Relaxed structures: Fm-3m Ar(100) on Fm-3m CrN(100)

5 cells of Ar(100) on 4 of CrN(100), with [031] along [001]; the film is strained by +3.2% and −0.4% in the plane and −1.9% along its normal. The learned potential PET-MAD placed the film on the substrate, for up to three pairs of terminations. DFT then relaxed up to 6 Å on each side of the interface, with the rest of the substrate held and the rest of the film rigid, and the same atoms of each slab alone.

The interface (Ar35Cr88N88), relaxed in r2SCAN+rVV10:
211
Lattice="5.9706 5.7655 0 -5.9706 5.7655 0 0 0 53.76" pbc="T T F"
Cr 0 1.839 6.898
N -1.493 3.28 6.898
N 1.493 3.28 6.898
Cr -2.985 4.722 6.898
Cr 0 4.722 6.898
Cr 2.985 4.721 6.898
N -4.478 6.163 6.898
N -1.493 6.163 6.898
N 1.493 6.163 6.898
N 4.478 6.163 6.898
Cr -2.985 7.604 6.898
Cr 0 7.604 6.898
Cr 2.985 7.604 6.898
N -1.493 9.046 6.898
N 1.493 9.046 6.898
Cr 0 10.487 6.898
N 0 1.943 8.97
Cr -1.493 3.385 8.97
Cr 1.493 3.385 8.97
N -2.985 4.826 8.97
N 0 4.826 8.97
N 2.985 4.826 8.97
Cr -4.478 6.267 8.97
Cr -1.493 6.267 8.97
Cr 1.493 6.267 8.97
Cr 4.478 6.267 8.97
N -2.985 7.709 8.97
N 0 7.709 8.97
N 2.985 7.709 8.97
Cr -1.493 9.15 8.97
Cr 1.493 9.15 8.97
N 0 10.591 8.97
Cr 0 2.048 11.043
N -1.493 3.489 11.043
N 1.493 3.489 11.043
Cr -2.985 4.93 11.043
Cr 0 4.93 11.043
Cr 2.985 4.93 11.043
N -4.478 6.372 11.043
N -1.493 6.372 11.043
N 1.493 6.372 11.043
N 4.478 6.372 11.043
Cr -2.985 7.813 11.043
Cr 0 7.813 11.043
Cr 2.985 7.813 11.043
N -1.493 9.254 11.043
N 1.493 9.254 11.043
Cr 0 10.696 11.043
N 0 2.152 13.115
Cr -1.493 3.593 13.115
Cr 1.493 3.593 13.115
N -2.985 5.035 13.115
N 0 5.035 13.115
N 2.985 5.035 13.115
Cr -4.478 6.476 13.115
Cr -1.493 6.476 13.115
Cr 1.493 6.476 13.115
Cr 4.478 6.476 13.115
N -2.985 7.918 13.115
N 0 7.918 13.115
N 2.985 7.918 13.115
Cr -1.493 9.359 13.115
Cr 1.493 9.359 13.115
N 0 10.8 13.115
Cr 0 2.256 15.187
N -1.493 3.698 15.187
N 1.493 3.698 15.187
Cr -2.985 5.139 15.187
Cr 0 5.139 15.187
Cr 2.985 5.139 15.187
N -4.478 6.581 15.187
N -1.493 6.581 15.187
N 1.493 6.581 15.187
N 4.478 6.58 15.187
Cr -2.985 8.022 15.187
Cr 0 8.022 15.187
Cr 2.985 8.022 15.187
N -1.493 9.463 15.187
N 1.493 9.463 15.187
Cr 0 10.905 15.187
N 0 2.361 17.26
Cr -1.493 3.802 17.26
Cr 1.493 3.802 17.26
N -2.985 5.244 17.26
N 0 5.244 17.26
N 2.985 5.244 17.26
Cr -4.478 6.685 17.26
Cr -1.493 6.685 17.26
Cr 1.493 6.685 17.26
Cr 4.478 6.685 17.26
N -2.985 8.126 17.26
N 0 8.126 17.26
N 2.985 8.126 17.26
Cr -1.493 9.568 17.26
Cr 1.493 9.568 17.26
N 0 11.009 17.26
Cr 0 2.465 19.332
N -1.493 3.907 19.332
N 1.493 3.907 19.332
Cr -2.985 5.348 19.332
Cr 0 5.348 19.332
Cr 2.985 5.348 19.332
N -4.478 6.789 19.332
N -1.493 6.789 19.332
N 1.493 6.789 19.332
N 4.478 6.789 19.332
Cr -2.985 8.231 19.332
Cr 0 8.231 19.332
Cr 2.985 8.231 19.332
N -1.493 9.672 19.332
N 1.493 9.672 19.332
Cr 0 11.113 19.332
N 0 2.57 21.404
Cr -1.493 4.011 21.404
Cr 1.493 4.011 21.404
N -2.985 5.452 21.404
N 0 5.452 21.404
N 2.985 5.452 21.404
Cr -4.478 6.894 21.404
Cr -1.493 6.894 21.404
Cr 1.493 6.894 21.404
Cr 4.478 6.894 21.404
N -2.985 8.335 21.404
N 0 8.335 21.404
N 2.985 8.335 21.404
Cr -1.493 9.776 21.404
Cr 1.493 9.776 21.404
N 0 11.218 21.404
Cr 0 2.673 23.463
N -1.493 4.116 23.456
N 1.492 4.117 23.455
Cr -2.986 5.557 23.461
Cr 0 5.557 23.461
Cr 2.985 5.557 23.463
N -4.478 6.999 23.457
N -1.493 7 23.455
N 1.492 7 23.456
N 4.478 6.999 23.457
Cr -2.986 8.44 23.462
Cr 0 8.44 23.461
Cr 2.985 8.439 23.463
N -1.493 9.882 23.456
N 1.492 9.882 23.455
Cr -0.001 11.322 23.463
Cr -1.493 4.231 25.538
Cr 1.492 4.231 25.539
Cr -4.48 7.113 25.54
Cr -1.493 7.114 25.534
Cr 1.493 7.114 25.538
Cr 4.477 7.113 25.543
Cr -1.494 9.997 25.539
Cr 1.492 9.997 25.538
N -0.001 2.768 25.56
N 0 5.65 25.555
N -2.986 5.65 25.556
N 2.985 5.652 25.559
N -2.986 8.533 25.556
N 0 8.533 25.555
N 2.985 8.533 25.559
N -0.001 11.417 25.559
Cr -0.002 0.022 27.535
Cr -2.986 2.908 27.533
Cr 0 2.906 27.537
Cr 2.985 2.905 27.528
Cr -2.986 5.79 27.527
Cr -0.002 5.79 27.526
Cr 2.982 5.789 27.535
Cr 0 8.671 27.525
N -1.494 1.449 27.589
N 1.494 1.446 27.586
N -4.48 4.331 27.578
N -1.493 4.332 27.584
N 1.492 4.331 27.579
N 4.475 4.329 27.583
N -1.492 7.212 27.577
N 1.49 7.215 27.583
Ar 0.342 3.001 30.689
Ar 2.374 5.872 30.671
Ar -0.182 11.09 30.702
Ar -3.074 3.635 30.757
Ar -2.114 7.787 30.849
Ar -0.689 5.187 33.417
Ar 4.165 7.457 33.45
Ar 0.522 8.64 33.436
Ar -4.228 6.355 33.503
Ar 2.884 4.053 33.605
Ar 0.522 2.881 36.171
Ar -3.06 4.034 36.171
Ar 5.299 5.187 36.171
Ar 1.716 6.34 36.171
Ar -1.866 7.493 36.171
Ar 2.911 4.034 38.711
Ar -0.672 5.187 38.711
Ar -4.254 6.34 38.711
Ar 4.105 7.493 38.711
Ar 0.522 8.647 38.711
Ar 0.522 2.881 41.251
Ar -3.06 4.034 41.251
Ar 5.299 5.187 41.251
Ar 1.716 6.34 41.251
Ar -1.866 7.493 41.251
Ar 2.889 4.025 43.925
Ar -0.693 5.179 43.925
Ar -4.276 6.332 43.925
Ar 4.083 7.485 43.925
Ar 0.501 8.638 43.925
Ar 0.484 2.874 46.627
Ar -3.098 4.027 46.627
Ar 5.261 5.18 46.627
Ar 1.678 6.333 46.627
Ar -1.904 7.486 46.627

The strained slab of Fm-3m Ar(100) alone (Ar35), relaxed in r2SCAN+rVV10:
35
Lattice="5.9706 5.7655 0 -5.9706 5.7655 0 0 0 30.24" pbc="T T F"
Ar 0.502 2.849 7.21
Ar -3.067 4.003 7.21
Ar 5.29 5.155 7.211
Ar 1.695 6.315 7.21
Ar -1.896 7.466 7.212
Ar 2.924 4.006 9.91
Ar -0.666 5.161 9.912
Ar -4.246 6.31 9.913
Ar 4.112 7.463 9.91
Ar 0.525 8.616 9.915
Ar 0.564 2.868 12.574
Ar -3.018 4.021 12.574
Ar 5.341 5.174 12.574
Ar 1.759 6.327 12.574
Ar -1.824 7.48 12.574
Ar 2.953 4.021 15.114
Ar -0.63 5.174 15.114
Ar -4.212 6.327 15.114
Ar 4.147 7.48 15.114
Ar 0.564 8.634 15.114
Ar 0.564 2.868 17.654
Ar -3.018 4.021 17.654
Ar 5.341 5.174 17.654
Ar 1.759 6.327 17.654
Ar -1.824 7.48 17.654
Ar 2.931 4.012 20.328
Ar -0.651 5.166 20.328
Ar -4.234 6.319 20.328
Ar 4.125 7.472 20.328
Ar 0.543 8.625 20.328
Ar 0.526 2.861 23.03
Ar -3.056 4.014 23.03
Ar 5.303 5.167 23.03
Ar 1.72 6.32 23.03
Ar -1.862 7.473 23.03
